Relaxed crystal structures

Zr6Pd7Al16 (Fm-3m), relaxed in r2SCAN:
{"group": "Fm-3m", "cell": {"a": 12.369}, "sites": [["Zr", "24e", 0.3126, 0, 0], ["Pd", "4a", 0, 0, 0], ["Pd", "24d", 0, 0.25, 0.25], ["Al", "32f", 0.1203, 0.1203, 0.1203], ["Al", "32f", 0.3334, 0.3334, 0.3334]]}

Zr6Pd7Ga16 (Fm-3m), relaxed in r2SCAN:
{"group": "Fm-3m", "cell": {"a": 12.408}, "sites": [["Zr", "24e", 0.305, 0, 0], ["Pd", "4a", 0, 0, 0], ["Pd", "24d", 0, 0.25, 0.25], ["Ga", "32f", 0.1227, 0.1227, 0.1227], ["Ga", "32f", 0.3413, 0.3413, 0.3413]]}

Sc6Pd7Ga16 (Fm-3m), relaxed in r2SCAN:
{"group": "Fm-3m", "cell": {"a": 12.448}, "sites": [["Sc", "24e", 0.2992, 0, 0], ["Pd", "4a", 0, 0, 0], ["Pd", "24d", 0, 0.25, 0.25], ["Ga", "32f", 0.124, 0.124, 0.124], ["Ga", "32f", 0.3449, 0.3449, 0.3449]]}

Zr6Ru7Al16 (Fm-3m), relaxed in r2SCAN:
{"group": "Fm-3m", "cell": {"a": 12.293}, "sites": [["Zr", "24e", 0.2943, 0, 0], ["Ru", "4a", 0, 0, 0], ["Ru", "24d", 0, 0.25, 0.25], ["Al", "32f", 0.1194, 0.1194, 0.1194], ["Al", "32f", 0.3353, 0.3353, 0.3353]]}

Sc6Pd7Al16 (Fm-3m), relaxed in r2SCAN:
{"group": "Fm-3m", "cell": {"a": 12.408}, "sites": [["Sc", "24e", 0.308, 0, 0], ["Pd", "4a", 0, 0, 0], ["Pd", "24d", 0, 0.25, 0.25], ["Al", "32f", 0.1202, 0.1202, 0.1202], ["Al", "32f", 0.3327, 0.3327, 0.3327]]}

Zr6Ru7Ga17 (Fm-3m), relaxed in r2SCAN:
{"group": "Fm-3m", "cell": {"a": 12.374}, "sites": [["Zr", "24e", 0.2789, 0, 0], ["Ru", "4a", 0, 0, 0], ["Ru", "24d", 0, 0.25, 0.25], ["Ga", "32f", 0.1245, 0.1245, 0.1245], ["Ga", "32f", 0.3448, 0.3448, 0.3448], ["Ga", "4b", 0.5, 0.5, 0.5]]}
